Relaxed crystal structures

HfPd6Ga (P4/mmm), relaxed in r2SCAN:
{"group": "P4/mmm", "cell": {"a": 5.588, "c": 3.912}, "sites": [["Hf", "1a", 0, 0, 0], ["Pd", "2f", 0, 0.5, 0], ["Pd", "4k", 0.2516, 0.2516, 0.5], ["Ga", "1c", 0.5, 0.5, 0]]}

VPd6Ga (P4/mmm), relaxed in r2SCAN:
{"group": "P4/mmm", "cell": {"a": 3.877, "c": 7.761}, "sites": [["V", "1a", 0, 0, 0], ["Ga", "1b", 0, 0, 0.5], ["Pd", "1c", 0.5, 0.5, 0], ["Pd", "1d", 0.5, 0.5, 0.5], ["Pd", "4i", 0, 0.5, 0.2474]]}

TaCo6Ga (Fm-3m), relaxed in r2SCAN:
{"group": "Fm-3m", "cell": {"a": 7.246}, "sites": [["Ta", "4a", 0, 0, 0], ["Ga", "4b", 0.5, 0.5, 0.5], ["Co", "24d", 0, 0.25, 0.25]]}

Co6GaGe (P-6m2), relaxed in r2SCAN:
{"group": "P-6m2", "cell": {"a": 5.034, "c": 4.154}, "sites": [["Ga", "1c", "1/3", "2/3", 0], ["Ge", "1f", "2/3", "1/3", 0.5], ["Co", "3j", 0.8332, 0.1668, 0], ["Co", "3k", 0.1658, 0.8342, 0.5]]}

CoNi6Ga (P4/mmm), relaxed in r2SCAN:
{"group": "P4/mmm", "cell": {"a": 3.509, "c": 7.055}, "sites": [["Co", "1a", 0, 0, 0], ["Ga", "1b", 0, 0, 0.5], ["Ni", "1c", 0.5, 0.5, 0], ["Ni", "1d", 0.5, 0.5, 0.5], ["Ni", "4i", 0, 0.5, 0.2449]]}

NiPd6Ga (P4/mmm), relaxed in r2SCAN:
{"group": "P4/mmm", "cell": {"a": 3.881, "c": 7.609}, "sites": [["Ni", "1a", 0, 0, 0], ["Ga", "1b", 0, 0, 0.5], ["Pd", "1c", 0.5, 0.5, 0], ["Pd", "1d", 0.5, 0.5, 0.5], ["Pd", "4i", 0, 0.5, 0.2476]]}

Ni6PtGa (P4/mmm), relaxed in PBEsol:
{"group": "P4/mmm", "cell": {"a": 3.587, "c": 7.091}, "sites": [["Ni", "1a", 0, 0, 0], ["Ga", "1b", 0, 0, 0.5], ["Ni", "1c", 0.5, 0.5, 0], ["Pt", "1d", 0.5, 0.5, 0.5], ["Ni", "4i", 0, 0.5, 0.2324]]}

Ni6CuGa (P4/mmm), relaxed in r2SCAN:
{"group": "P4/mmm", "cell": {"a": 3.524, "c": 7.018}, "sites": [["Cu", "1a", 0, 0, 0], ["Ga", "1b", 0, 0, 0.5], ["Ni", "1c", 0.5, 0.5, 0], ["Ni", "1d", 0.5, 0.5, 0.5], ["Ni", "4i", 0, 0.5, 0.2476]]}

MgNi6Ga (P4/mmm), relaxed in PBEsol:
{"group": "P4/mmm", "cell": {"a": 3.572, "c": 7.092}, "sites": [["Mg", "1a", 0, 0, 0], ["Ga", "1b", 0, 0, 0.5], ["Ni", "1c", 0.5, 0.5, 0], ["Ni", "1d", 0.5, 0.5, 0.5], ["Ni", "4i", 0, 0.5, 0.2584]]}

CoNi6Ga (R-3m), relaxed in r2SCAN:
{"group": "R-3m", "cell": {"a": 4.96, "c": 48.811}, "sites": [["Co", "3a", 0, 0, 0], ["Co", "9e", 0.5, 0, 0], ["Ga", "6c", 0, 0, 0.1248], ["Ni", "18h", 0.4989, 0.5011, 0.1252], ["Ga", "6c", 0, 0, 0.25], ["Ni", "18h", 0.4985, 0.5015, 0.2504], ["Ni", "6c", 0, 0, 0.3744], ["Ni", "18h", 0.502, 0.498, 0.3745], ["Ni", "3b", 0, 0, 0.5], ["Ni", "9d", 0.5, 0, 0.5]]}

CoNi6Ga (P-6m2), relaxed in PBEsol:
{"group": "P-6m2", "cell": {"a": 4.946, "c": 16.141}, "sites": [["Co", "1a", 0, 0, 0], ["Co", "3j", 0.4997, 0.5003, 0], ["Ni", "2h", "1/3", "2/3", 0.1223], ["Ni", "6n", 0.8351, 0.1649, 0.1221], ["Ga", "2i", "2/3", "1/3", 0.2493], ["Ni", "6n", 0.1678, 0.8322, 0.2479], ["Ga", "2g", 0, 0, 0.3747], ["Ni", "6n", 0.4983, 0.5017, 0.3748], ["Ni", "1d", "1/3", "2/3", 0.5], ["Ni", "3k", 0.8305, 0.1695, 0.5]]}

CoNi6Ga (P-6m2), relaxed in r2SCAN:
{"group": "P-6m2", "cell": {"a": 4.967, "c": 16.226}, "sites": [["Co", "1a", 0, 0, 0], ["Co", "3j", 0.4997, 0.5003, 0], ["Ni", "2h", "1/3", "2/3", 0.1226], ["Ni", "6n", 0.8356, 0.1644, 0.1228], ["Ga", "2i", "2/3", "1/3", 0.2494], ["Ni", "6n", 0.1677, 0.8323, 0.2486], ["Ga", "2g", 0, 0, 0.3749], ["Ni", "6n", 0.4985, 0.5015, 0.3748], ["Ni", "1d", "1/3", "2/3", 0.5], ["Ni", "3k", 0.8301, 0.1699, 0.5]]}

CoNi6Ga (P4/mmm), relaxed in r2SCAN:
{"group": "P4/mmm", "cell": {"a": 3.502, "c": 14.16}, "sites": [["Ni", "2f", 0, 0.5, 0], ["Ga", "2g", 0, 0, 0.1258], ["Ni", "2h", 0.5, 0.5, 0.1266], ["Ni", "4i", 0, 0.5, 0.2541], ["Co", "2g", 0, 0, 0.3751], ["Ni", "2h", 0.5, 0.5, 0.3768], ["Ni", "2e", 0, 0.5, 0.5]]}

CoNi6Ga (P4/mmm), relaxed in r2SCAN:
{"group": "P4/mmm", "cell": {"a": 4.965, "c": 3.525}, "sites": [["Co", "1a", 0, 0, 0], ["Ni", "2f", 0, 0.5, 0], ["Ni", "4k", 0.2453, 0.2453, 0.5], ["Ga", "1c", 0.5, 0.5, 0]]}
